Relaxed surfaces of TiPtO4 (Cmmm)

Miller indices refer to the conventional cell with roughly a = 6.5 Å, b = 6.5 Å, c = 3.1 Å. A slab's termination, or an adsorbate's site, needn't be the most stable one. Unless it was free, the lattice is the bulk crystal's, which may come from another functional.

A (100) slab (20 O, 5 Pt and 5 Ti atoms), relaxed in r2SCAN+U:
30
Lattice="3.0771 0 0 0 6.4304 0 0 0 30.2099" pbc="T T F"
O 0 0 7.313
Pt 1.539 0 8.547
O 1.539 2.017 8.499
O 1.539 4.413 8.499
Ti 0 3.215 8.745
O 0 0 9.898
O 0 3.215 10.588
Ti 0 0 11.805
O 1.539 1.229 11.864
Pt 1.539 3.215 11.878
O 1.539 5.202 11.864
O 0 3.215 13.125
O 0 0 13.824
Pt 1.539 0 15.105
O 1.539 1.997 15.105
Ti 0 3.215 15.105
O 1.539 4.434 15.105
O 0 0 16.386
O 0 3.215 17.085
O 1.539 1.229 18.346
Pt 1.539 3.215 18.332
O 1.539 5.202 18.346
Ti 0 0 18.405
O 0 3.215 19.622
O 0 0 20.312
Ti 0 3.215 21.465
Pt 1.539 0 21.663
O 1.539 2.017 21.711
O 1.539 4.413 21.711
O 0 0 22.897

A (310) slab (20 O, 5 Pt and 5 Ti atoms), relaxed in r2SCAN+U with the first 12 atoms held:
30
Lattice="3.0771 0 0 0 10.1757 0 0 0 25.5132" pbc="T T F"
Pt 1.539 5.113 10.812
O 1.539 3.225 11.447
O 0 8.788 11.655
Ti 0 2.065 11.836
O 0 5.518 12.018
O 1.539 0.906 12.226
Pt 1.539 9.193 12.861
O 1.539 7.305 13.495
O 0 2.693 13.704
Ti 0 6.146 13.885
O 0 9.598 14.066
O 1.539 4.986 14.275
O 1.539 4.991 7.207
O 0 0.56 7.578
Ti 0 4.118 7.808
O 1.539 2.812 8.073
Pt 1.539 0.985 8.733
O 1.539 9.2 9.309
O 0 4.74 9.594
Ti 0 8.217 9.902
O 0 1.404 9.995
O 1.539 6.968 10.079
Pt 1.539 3.113 14.941
O 1.539 1.285 15.62
O 0 6.608 15.797
Ti 0 0.002 15.899
O 0 3.512 16.104
O 1.539 9.313 16.514
Pt 1.539 6.428 17.039
O 0 6.282 18.185

A (110) slab (12 O, 3 Pt and 3 Ti atoms), relaxed in r2SCAN+U with the first 6 atoms held:
18
Lattice="3.0771 0 0 0 4.5657 0 0 0 27.8778" pbc="T T F"
O 1.539 0.936 11.915
Ti 0 0.074 12.784
O 1.539 3.779 13.652
O 0 1.473 14.171
Pt 1.539 2.376 15.067
O 0 3.279 15.962
O 1.539 0.669 7.27
Ti 0 0.175 8.198
O 1.539 3.644 8.998
O 0 1.449 9.56
Pt 1.539 2.351 10.467
O 0 3.256 11.349
O 1.539 0.951 16.475
Ti 0 0.155 17.354
O 1.539 3.778 18.212
O 0 1.507 18.708
Pt 1.539 2.438 19.636
O 0 3.092 20.649

A (010) slab (20 O, 5 Pt and 5 Ti atoms), relaxed in r2SCAN+U:
30
Lattice="3.0771 0 0 0 6.4831 0 0 0 30.0069" pbc="T T F"
O 1.539 0 7.392
Ti 0 0 8.42
O 0 2.011 8.443
O 0 4.472 8.443
Pt 1.539 3.242 8.589
O 1.539 0 9.806
O 1.539 3.242 10.552
Pt 1.539 0 11.755
O 0 1.276 11.769
Ti 0 3.242 11.809
O 0 5.207 11.769
O 1.539 3.242 13.002
O 1.539 0 13.782
Ti 0 0 15.003
O 0 1.976 15.003
Pt 1.539 3.242 15.003
O 0 4.507 15.003
O 1.539 0 16.224
O 1.539 3.242 17.004
O 0 1.276 18.238
Ti 0 3.242 18.198
O 0 5.207 18.238
Pt 1.539 0 18.252
O 1.539 3.242 19.455
O 1.539 0 20.2
Pt 1.539 3.242 21.418
Ti 0 0 21.587
O 0 2.011 21.564
O 0 4.472 21.564
O 1.539 0 22.615
